Relaxed structures: P4/mmm TaRu(101) on Cc Cu2SiSe3(010)

6 cells of TaRu(101) on 2 of Cu2SiSe3(010), with [1-2-1] along [101]; the film is strained by +3.9% and −2.5% in the plane and −0.9% along its normal. The learned potential PET-MAD placed the film on the substrate, for up to three pairs of terminations. DFT then relaxed up to 6 Å on each side of the interface, with the rest of the substrate held and the rest of the film rigid, and the same atoms of each slab alone.

The interface (32 Cu, 36 Ru, 48 Se, 16 Si and 36 Ta atoms), relaxed in r2SCAN+rVV10:
168
Lattice="-4.5452 6.3166 0 -8.761 -6.3166 0 0 0 50.4" pbc="T T F"
Se -10.939 -0.908 7.7
Se -4.286 -0.908 7.7
Se -8.693 -3.877 7.858
Se -6.585 2.44 7.858
Si -10.57 -2.92 8.554
Si -8.462 3.396 8.554
Cu -12.743 0.263 8.704
Cu -6.09 0.263 8.704
Cu -10.049 -0.162 9.799
Cu -3.396 -0.162 9.799
Cu -7.656 -3.243 9.944
Se -9.907 2.298 9.852
Se -3.254 2.298 9.852
Cu -5.548 3.074 9.944
Se -7.686 -0.817 10.071
Se -5.579 5.5 10.071
Cu -4.398 -3.156 11.859
Se -11.027 -0.764 11.914
Se -4.374 -0.764 11.914
Si -6.551 -0.161 11.888
Cu -2.29 3.161 11.859
Si -4.443 6.156 11.888
Se -8.753 -4.074 11.967
Se -6.645 2.242 11.967
Se -7.706 -0.912 13.812
Se -5.598 5.404 13.812
Si -7.582 -3.311 13.883
Cu -9.979 -0.002 13.907
Cu -3.326 -0.002 13.907
Se -9.957 2.386 13.881
Se -3.304 2.386 13.881
Si -5.474 3.006 13.883
Se -8.721 -3.958 15.72
Se -6.614 2.358 15.72
Cu -13.252 -0.017 15.755
Cu -6.598 -0.017 15.755
Cu -10.979 -3.175 15.871
Se -10.994 -0.8 15.906
Se -4.341 -0.8 15.906
Cu -8.871 3.141 15.871
Cu -7.707 -3.161 17.719
Se -7.684 -0.773 17.745
Si -9.854 -0.152 17.744
Si -3.201 -0.152 17.744
Cu -5.599 3.156 17.719
Se -5.577 5.544 17.745
Se -9.979 2.246 17.814
Se -3.326 2.246 17.814
Se -8.738 -3.931 19.724
Si -10.909 -3.311 19.725
Se -11.033 -0.912 19.655
Se -4.38 -0.912 19.655
Cu -6.653 -0.002 19.75
Se -6.63 2.386 19.724
Si -8.801 3.006 19.725
Cu -4.545 6.314 19.75
Cu -9.925 -0.017 21.598
Cu -3.272 -0.017 21.598
Se -9.94 2.358 21.563
Se -3.287 2.358 21.563
Cu -7.652 -3.175 21.714
Se -7.667 -0.8 21.748
Cu -5.544 3.141 21.714
Se -5.56 5.517 21.748
Se -11.011 -0.773 23.588
Se -4.358 -0.773 23.588
Si -13.181 -0.152 23.586
Si -6.528 -0.152 23.586
Cu -8.925 3.156 23.562
Cu -2.272 3.156 23.562
Se -8.76 -4.071 23.657
Se -6.652 2.246 23.657
Se -7.747 -0.894 25.493
Se -3.307 2.247 25.498
Si -5.425 2.99 25.537
Se -5.563 5.384 25.515
Se -5.415 -3.878 25.576
Si -7.596 -3.291 25.585
Cu -3.312 -0.207 25.646
Cu -9.981 0.072 25.582
Cu -4.141 -2.592 27.111
Cu -11.028 -3.063 27.324
Cu -6.553 0.008 27.338
Se -6.68 2.433 27.342
Se -8.781 -3.94 27.411
Cu -13.155 -0.029 27.406
Se -10.925 -0.752 27.617
Se -4.276 -0.371 27.804
Se -5.24 -3.707 29.441
Cu -5.501 2.574 29.358
Cu -7.725 -3.466 29.461
Se -7.475 -0.542 29.543
Se -0.908 -0.501 29.56
Se -3.002 2.492 29.557
Si -3.91 -1.684 29.726
Si -10.805 -0.467 29.907
Ta -6.356 -2.046 31.331
Ta -6.497 4.226 31.327
Ta -6.453 0.942 31.426
Ta -1.993 0.982 31.369
Ta -10.837 -2.369 31.526
Ta -10.944 1.419 31.505
Ru -12.822 -0.535 31.638
Ru -8.858 -0.538 31.664
Ru -4.438 2.537 31.656
Ru -8.703 -3.693 31.805
Ru -4.15 -0.596 31.82
Ru -8.519 2.611 31.752
Ru -6.528 -0.503 33.74
Ta -8.707 1.047 33.727
Ta -4.337 4.209 33.674
Ta -8.594 -5.311 33.755
Ta -8.6 -2.106 33.751
Ta -4.207 -2.123 33.826
Ru -1.944 -0.555 33.808
Ru -10.841 -0.548 33.834
Ta -4.236 1.076 33.764
Ru -6.489 2.615 33.815
Ru -6.381 -3.652 33.867
Ru -2.104 2.603 33.872
Ru -4.396 -0.452 35.864
Ru -8.608 -3.702 35.996
Ta -10.836 -2.152 36.023
Ru -8.648 -0.568 35.999
Ta -10.89 1.031 36.03
Ta -6.458 1.056 36.016
Ru -8.654 2.527 36.041
Ru -4.317 2.689 35.988
Ru -4.279 5.768 35.992
Ta -6.374 -2.13 36.058
Ta -2.067 0.988 36.081
Ta -6.558 4.258 36.052
Ta -8.469 -5.28 38.254
Ru -6.279 -3.701 38.254
Ta -8.524 -2.122 38.254
Ta -4.089 -2.122 38.254
Ru -10.769 -0.543 38.254
Ru -6.334 -0.543 38.254
Ru -1.898 -0.543 38.254
Ta -8.579 1.036 38.254
Ta -4.144 1.036 38.254
Ru -6.389 2.615 38.254
Ru -1.953 2.615 38.254
Ta -4.198 4.194 38.254
Ru -8.45 -3.703 40.49
Ta -10.7 -2.12 40.517
Ta -6.264 -2.12 40.517
Ru -8.505 -0.545 40.49
Ru -4.07 -0.545 40.49
Ta -10.754 1.038 40.517
Ta -6.319 1.038 40.517
Ta -1.884 1.038 40.517
Ru -8.56 2.614 40.49
Ru -4.125 2.614 40.49
Ta -6.374 4.196 40.517
Ru -4.18 5.772 40.49
Ru -6.228 -3.698 42.548
Ru -10.718 -0.539 42.548
Ru -6.283 -0.539 42.548
Ru -1.848 -0.539 42.548
Ru -6.338 2.619 42.548
Ru -1.903 2.619 42.548
Ta -8.425 -5.277 42.756
Ta -8.48 -2.119 42.756
Ta -4.045 -2.119 42.756
Ta -8.535 1.04 42.756
Ta -4.1 1.04 42.756
Ta -4.154 4.198 42.756

The strained slab of P4/mmm TaRu(101) alone (36 Ru and 36 Ta atoms), relaxed in r2SCAN+rVV10:
72
Lattice="-4.5452 6.3166 0 -8.761 -6.3166 0 0 0 25.6" pbc="T T F"
Ta -11.396 -2.119 7.052
Ta -6.961 -2.119 7.052
Ta -11.451 1.039 7.052
Ta -7.016 1.039 7.052
Ta -2.58 1.039 7.052
Ta -7.07 4.198 7.052
Ru -9.148 -3.7 7.319
Ru -9.203 -0.541 7.319
Ru -4.767 -0.541 7.319
Ru -9.258 2.617 7.319
Ru -4.822 2.617 7.319
Ru -4.877 5.775 7.319
Ta -9.132 -5.276 9.337
Ta -9.187 -2.117 9.337
Ta -4.752 -2.117 9.337
Ta -9.242 1.041 9.337
Ta -4.807 1.041 9.337
Ta -4.862 4.199 9.337
Ru -6.94 -3.702 9.353
Ru -11.431 -0.544 9.354
Ru -6.995 -0.544 9.354
Ru -2.56 -0.544 9.353
Ru -7.05 2.614 9.353
Ru -2.615 2.614 9.353
Ru -9.141 -3.69 11.473
Ru -9.196 -0.531 11.473
Ru -4.761 -0.531 11.473
Ru -9.251 2.627 11.473
Ru -4.816 2.627 11.473
Ru -4.871 5.785 11.473
Ta -11.355 -2.127 11.713
Ta -6.92 -2.127 11.713
Ta -11.41 1.031 11.713
Ta -6.975 1.031 11.713
Ta -2.539 1.031 11.713
Ta -7.03 4.189 11.713
Ta -8.602 -5.254 13.906
Ru -6.412 -3.675 13.906
Ta -8.657 -2.095 13.906
Ta -4.222 -2.095 13.906
Ru -10.902 -0.516 13.906
Ru -6.467 -0.516 13.906
Ru -2.032 -0.516 13.906
Ta -8.712 1.063 13.906
Ta -4.277 1.063 13.906
Ru -6.522 2.642 13.906
Ru -2.087 2.642 13.906
Ta -4.332 4.221 13.906
Ru -8.584 -3.676 16.141
Ru -8.638 -0.518 16.141
Ru -4.203 -0.518 16.141
Ru -8.693 2.64 16.141
Ru -4.258 2.64 16.141
Ru -4.313 5.799 16.141
Ta -10.833 -2.093 16.169
Ta -6.397 -2.094 16.169
Ta -10.888 1.065 16.169
Ta -6.452 1.065 16.169
Ta -2.017 1.065 16.169
Ta -6.507 4.223 16.169
Ru -6.361 -3.671 18.2
Ru -10.852 -0.513 18.2
Ru -6.416 -0.513 18.2
Ru -1.981 -0.513 18.2
Ru -6.471 2.646 18.2
Ru -2.036 2.646 18.2
Ta -8.558 -5.25 18.407
Ta -8.613 -2.092 18.407
Ta -4.178 -2.092 18.407
Ta -8.668 1.066 18.407
Ta -4.233 1.066 18.407
Ta -4.288 4.225 18.407
